Relaxed structures: Fm-3m CdF2(110) on R3m GeTe(11-20)

4 cells of CdF2(110) on 3 of GeTe(11-20), with [1-10] along [1-100]; the film is strained by −0.1% and −4.9% in the plane and +3.6% along its normal. The learned potential PET-MAD placed the film on the substrate, for up to three pairs of terminations. DFT then relaxed up to 6 Å on each side of the interface, with the rest of the substrate held and the rest of the film rigid, and the same atoms of each slab alone.

The interface (40 Cd, 80 F, 33 Ge and 33 Te atoms), relaxed in r2SCAN+rVV10:
186
Lattice="-4.0385 6.0019 0 -8.92 -6.0019 0 0 0 56" pbc="T T F"
Te -9.135 -3.241 7.242
Te -8.854 2.761 7.242
Te -4.534 2.761 7.242
Ge -8.939 0.068 7.511
Ge -4.619 0.068 7.511
Ge -0.3 0.068 7.511
Ge -6.84 -3.065 9.122
Ge -6.559 2.937 9.122
Ge -2.24 2.937 9.122
Te -11.156 -0.219 9.315
Te -6.836 -0.219 9.315
Te -2.517 -0.219 9.315
Te -9.098 -3.207 11.508
Te -4.778 -3.207 11.508
Te -4.497 2.795 11.508
Ge -8.726 0.078 11.587
Ge -4.406 0.078 11.587
Ge -0.087 0.078 11.587
Ge -6.639 -3.014 13.572
Te -11.106 -0.207 13.572
Te -6.787 -0.207 13.572
Te -2.467 -0.207 13.572
Ge -6.358 2.988 13.572
Ge -2.038 2.988 13.572
Te -9.087 -3.208 15.66
Te -4.768 -3.208 15.66
Ge -8.658 -0.013 15.66
Ge -4.338 -0.013 15.66
Ge -0.019 -0.013 15.66
Te -4.487 2.794 15.66
Ge -6.639 -3.014 17.749
Te -11.106 -0.207 17.749
Te -6.787 -0.207 17.749
Te -2.467 -0.207 17.749
Ge -6.358 2.988 17.749
Ge -2.038 2.988 17.749
Te -9.087 -3.208 19.837
Te -4.768 -3.208 19.837
Ge -8.658 -0.013 19.837
Ge -4.338 -0.013 19.837
Ge -0.019 -0.013 19.837
Te -4.487 2.794 19.837
Ge -6.639 -3.014 21.925
Te -11.106 -0.207 21.925
Te -6.787 -0.207 21.925
Te -2.467 -0.207 21.925
Ge -6.358 2.988 21.925
Ge -2.038 2.988 21.925
Ge -0.072 0.023 23.927
Ge -8.704 0.059 23.947
Te -9.104 -3.209 24.022
Te -4.757 -3.183 23.958
Ge -4.37 0.055 23.977
Te -4.487 2.815 24.05
Te -6.923 -0.169 26.123
Te -2.532 -0.172 26.072
Ge -6.758 -2.996 26.211
Te -11.082 -0.204 26.212
Ge -2.064 2.971 26.175
Ge -6.648 3.017 26.294
Ge -8.9 0.184 27.962
Te -4.833 -3.137 28.143
Ge -4.37 0.144 28.078
Te -8.903 -3.233 28.151
Te -4.595 2.855 28.21
Ge -0.01 0.016 28.343
F -2.843 0.359 29.289
F -11.751 0.087 29.879
Cd -7.871 -3.28 30.858
F -7.638 -1.056 30.911
Cd -9.76 -0.419 30.888
Cd -5.44 2.68 30.894
F -7.573 3.301 30.995
F -10.11 -2.614 31.066
F -5.237 0.485 31.103
F -9.969 1.747 31.119
F -5.191 4.965 31.094
Cd -3.317 -0.537 31.2
F -8.817 -4.24 32.747
Cd -6.572 -0.337 32.849
F -4.178 3.206 32.779
F -6.789 -2.585 32.937
F -10.987 -0.946 32.875
F -8.719 0.311 32.945
F -2.336 0.504 32.94
F -6.487 1.943 32.938
Cd -8.687 2.571 32.873
F -4.454 -1.177 33.042
Cd -2.023 2.717 32.984
Cd -4.205 5.568 32.966
F -9.912 -2.613 34.845
F -5.255 4.869 34.831
Cd -7.775 -3.347 34.876
F -7.677 -1.082 34.923
Cd -3.373 -0.361 34.933
Cd -9.82 -0.334 34.89
F -12.011 0.387 34.911
F -5.503 0.374 34.882
F -9.697 1.911 34.875
F -3.205 1.945 34.924
Cd -5.387 2.607 34.874
F -7.515 3.364 34.932
F -8.901 -4.091 36.854
F -6.716 -2.623 36.854
F -10.92 -1.09 36.854
F -4.441 -1.09 36.854
Cd -6.589 -0.358 36.854
F -8.736 0.378 36.854
F -2.256 0.378 36.854
F -6.46 1.911 36.854
Cd -8.608 2.643 36.854
Cd -2.129 2.643 36.854
F -4.276 3.379 36.854
Cd -4.148 5.644 36.854
Cd -7.809 -3.359 38.824
F -9.956 -2.623 38.824
F -7.681 -1.09 38.824
Cd -9.829 -0.358 38.824
Cd -3.349 -0.358 38.824
F -11.975 0.378 38.824
F -5.496 0.378 38.824
F -9.7 1.911 38.824
F -3.221 1.911 38.824
Cd -5.369 2.643 38.824
F -7.515 3.379 38.824
F -5.24 4.912 38.824
F -8.901 -4.091 40.793
F -6.716 -2.623 40.793
F -10.92 -1.09 40.793
F -4.441 -1.09 40.793
Cd -6.589 -0.358 40.793
F -8.736 0.378 40.793
F -2.256 0.378 40.793
F -6.46 1.911 40.793
Cd -8.608 2.643 40.793
Cd -2.129 2.643 40.793
F -4.276 3.379 40.793
Cd -4.148 5.644 40.793
Cd -7.809 -3.359 42.763
F -9.956 -2.623 42.763
F -7.681 -1.09 42.763
Cd -9.829 -0.358 42.763
Cd -3.349 -0.358 42.763
F -11.975 0.378 42.763
F -5.496 0.378 42.763
F -9.7 1.911 42.763
F -3.221 1.911 42.763
Cd -5.369 2.643 42.763
F -7.515 3.379 42.763
F -5.24 4.912 42.763
F -8.898 -4.09 44.727
F -6.721 -2.626 44.727
F -10.918 -1.089 44.727
F -4.438 -1.089 44.727
Cd -6.59 -0.358 44.697
F -8.74 0.375 44.727
F -2.261 0.375 44.727
F -6.458 1.912 44.727
Cd -8.609 2.643 44.697
Cd -2.13 2.643 44.697
F -4.28 3.376 44.727
Cd -4.149 5.644 44.697
F -9.944 -2.615 46.651
F -7.694 -1.1 46.651
F -11.963 0.386 46.651
F -5.484 0.386 46.651
F -9.713 1.901 46.651
F -3.234 1.901 46.651
F -7.503 3.387 46.651
F -5.253 4.902 46.651
Cd -7.81 -3.359 46.789
Cd -9.83 -0.358 46.789
Cd -3.35 -0.358 46.789
Cd -5.37 2.643 46.789
Cd -6.588 -0.357 48.504
Cd -8.607 2.644 48.504
Cd -2.128 2.644 48.504
Cd -4.147 5.645 48.504
F -8.955 -4.126 48.7
F -6.665 -2.59 48.706
F -10.975 -1.125 48.7
F -4.495 -1.125 48.7
F -8.684 0.411 48.706
F -2.205 0.411 48.706
F -6.515 1.876 48.7
F -4.224 3.412 48.706

The strained slab of Fm-3m CdF2(110) alone (40 Cd and 80 F atoms), relaxed in r2SCAN+rVV10:
120
Lattice="-4.0385 6.0019 0 -8.92 -6.0019 0 0 0 32" pbc="T T F"
F -9.913 -2.586 7.111
F -7.746 -1.127 7.111
F -11.933 0.415 7.111
F -5.454 0.415 7.111
F -9.765 1.874 7.111
F -3.285 1.874 7.111
F -7.472 3.416 7.112
F -5.305 4.874 7.112
Cd -7.82 -3.357 7.309
Cd -9.839 -0.356 7.309
Cd -3.36 -0.356 7.309
Cd -5.379 2.644 7.309
Cd -6.6 -0.356 9.034
Cd -8.619 2.645 9.034
Cd -2.139 2.645 9.034
Cd -4.159 5.646 9.034
F -8.924 -4.1 9.15
F -4.464 -1.099 9.15
F -6.715 -2.615 9.151
F -10.943 -1.099 9.151
F -8.735 0.387 9.15
F -2.256 0.387 9.15
F -6.484 1.902 9.151
F -4.275 3.388 9.15
Cd -7.82 -3.357 11.113
F -9.973 -2.626 11.073
F -7.687 -1.088 11.073
Cd -9.839 -0.356 11.113
Cd -3.36 -0.356 11.113
F -11.991 0.375 11.073
F -5.513 0.375 11.073
F -9.706 1.913 11.073
F -3.226 1.913 11.072
Cd -5.379 2.645 11.113
F -7.532 3.376 11.073
F -5.246 4.914 11.073
F -8.911 -4.09 13.046
F -6.727 -2.622 13.046
F -10.93 -1.089 13.046
F -4.451 -1.089 13.046
Cd -6.599 -0.357 13.046
F -8.746 0.379 13.046
F -2.267 0.379 13.046
F -6.47 1.912 13.046
Cd -8.618 2.644 13.046
Cd -2.139 2.644 13.046
F -4.286 3.38 13.046
Cd -4.158 5.645 13.046
Cd -7.819 -3.358 15.015
F -9.966 -2.622 15.016
F -7.691 -1.089 15.016
Cd -9.839 -0.357 15.015
Cd -3.359 -0.357 15.015
F -11.985 0.379 15.016
F -5.506 0.379 15.016
F -9.71 1.912 15.016
F -3.231 1.912 15.016
Cd -5.379 2.644 15.015
F -7.525 3.38 15.016
F -5.25 4.913 15.016
F -8.911 -4.09 16.985
F -6.727 -2.622 16.985
F -10.93 -1.089 16.985
F -4.451 -1.089 16.985
Cd -6.599 -0.357 16.985
F -8.746 0.379 16.985
F -2.267 0.379 16.985
F -6.47 1.912 16.985
Cd -8.618 2.644 16.985
Cd -2.139 2.644 16.985
F -4.286 3.38 16.985
Cd -4.158 5.645 16.985
Cd -7.819 -3.358 18.955
F -9.966 -2.622 18.955
F -7.691 -1.089 18.955
Cd -9.839 -0.357 18.955
Cd -3.359 -0.357 18.955
F -11.985 0.379 18.955
F -5.506 0.379 18.955
F -9.71 1.912 18.955
F -3.231 1.912 18.955
Cd -5.379 2.644 18.955
F -7.525 3.38 18.955
F -5.25 4.913 18.955
F -8.908 -4.089 20.919
F -6.731 -2.625 20.919
F -10.928 -1.088 20.919
F -4.448 -1.088 20.919
Cd -6.6 -0.357 20.889
F -8.75 0.376 20.919
F -2.271 0.376 20.919
F -6.468 1.913 20.919
Cd -8.619 2.644 20.889
Cd -2.14 2.644 20.889
F -4.29 3.377 20.919
Cd -4.159 5.645 20.889
F -9.954 -2.614 22.843
F -7.704 -1.099 22.843
F -11.973 0.387 22.843
F -5.494 0.387 22.843
F -9.723 1.902 22.843
F -3.244 1.902 22.843
F -7.513 3.388 22.843
F -5.263 4.903 22.843
Cd -7.82 -3.358 22.982
Cd -9.839 -0.357 22.982
Cd -3.36 -0.357 22.982
Cd -5.38 2.644 22.982
Cd -6.598 -0.356 24.696
Cd -8.617 2.645 24.696
Cd -2.138 2.645 24.696
Cd -4.157 5.646 24.696
F -8.965 -4.125 24.892
F -6.675 -2.589 24.898
F -10.985 -1.124 24.892
F -4.505 -1.124 24.892
F -8.694 0.412 24.898
F -2.215 0.412 24.898
F -6.525 1.877 24.892
F -4.234 3.413 24.898
